Relaxed surfaces of Nb4O3N (Pm-3m)

Miller indices refer to the conventional cell with roughly a = 4.5 Å. A slab's termination, or an adsorbate's site, needn't be the most stable one. Unless it was free, the lattice is the bulk crystal's, which may come from another functional.

A (211) slab (6 N, 24 Nb and 18 O atoms), relaxed in r2SCAN with the first 20 atoms held:
48
Lattice="6.3025 0 0 0 7.719 0 0 0 25.6963" pbc="T T F"
Nb 1.576 2.573 11.029
Nb 4.727 2.573 11.029
O 1.576 6.432 11.029
O 4.727 6.432 11.029
N 0 1.286 11.938
O 3.151 1.286 11.938
Nb 0 5.146 11.938
Nb 3.151 5.146 11.938
Nb 1.576 0 12.848
Nb 4.727 0 12.848
O 1.576 3.859 12.848
O 4.727 3.859 12.848
Nb 0 2.573 13.758
Nb 3.151 2.573 13.758
O 0 6.432 13.758
N 3.151 6.432 13.758
O 1.576 1.286 14.668
O 4.727 1.286 14.668
Nb 1.576 5.146 14.668
Nb 4.727 5.146 14.668
Nb 5.207 7.57 7.694
O 1.783 3.652 7.775
O 3.367 6.609 7.945
N 0.337 6.379 8.131
Nb 0.119 2.588 8.638
Nb 3.468 2.902 8.596
Nb 1.915 5.431 8.942
Nb 4.935 5.289 9.132
O 4.69 1.249 9.257
O 2.008 1.255 9.284
Nb 0.238 0.176 9.829
Nb 3.236 7.41 9.92
O 0.463 4.365 9.986
N 3.182 4.002 10.235
N 0.03 3.717 15.461
O 3.614 3.354 15.71
Nb 0.084 0.309 15.776
Nb 3.39 7.543 15.868
O 1.539 6.47 16.44
O 5.159 6.464 16.412
Nb 1.784 2.43 16.564
Nb 5.066 2.288 16.754
Nb 0.317 4.817 17.101
Nb 3.271 5.131 17.058
N 3.488 1.34 17.566
O 0.216 1.11 17.751
O 4.934 4.067 17.921
Nb 2.055 0.149 18.003

A (211) slab (6 N, 24 Nb and 18 O atoms, net moment 0.1 μB), relaxed in r2SCAN with the first 24 atoms held:
48
Lattice="6.3025 0 0 0 7.719 0 0 0 26.6059" pbc="T T F"
O 1.576 1.286 11.029
O 4.727 1.286 11.029
Nb 1.576 5.146 11.029
Nb 4.727 5.146 11.029
Nb 0 0 11.938
Nb 3.151 0 11.938
O 0 3.859 11.938
N 3.151 3.859 11.938
Nb 1.576 2.573 12.848
Nb 4.727 2.573 12.848
O 1.576 6.432 12.848
O 4.727 6.432 12.848
N 0 1.286 13.758
O 3.151 1.286 13.758
Nb 0 5.146 13.758
Nb 3.151 5.146 13.758
Nb 1.576 0 14.668
Nb 4.727 0 14.668
O 1.576 3.859 14.668
O 4.727 3.859 14.668
Nb 0 2.573 15.577
Nb 3.151 2.573 15.577
O 0 6.432 15.577
N 3.151 6.432 15.577
O 4.569 6.215 7.832
N 3.158 1.225 8.645
Nb 2.933 5.185 8.664
Nb 6.212 5.377 8.67
Nb 1.512 0.227 9.118
Nb 4.896 0.208 9.1
O 1.31 3.814 9.119
O 4.881 3.684 9.221
Nb 6.289 2.25 9.853
Nb 3.054 2.886 9.937
O 3.187 6.519 10.224
N 6.293 6.559 10.245
Nb 1.562 5.095 16.512
O 1.23 0.886 16.633
O 5.169 0.862 16.599
Nb 4.801 5.412 16.728
Nb 3.227 0.066 17.143
O 3.234 3.952 17.365
N 6.217 4.05 17.475
Nb 1.541 2.664 17.815
Nb 4.81 2.536 17.863
Nb 6.277 7.506 17.908
O 1.631 6.459 18.045
O 6.277 1.51 18.904
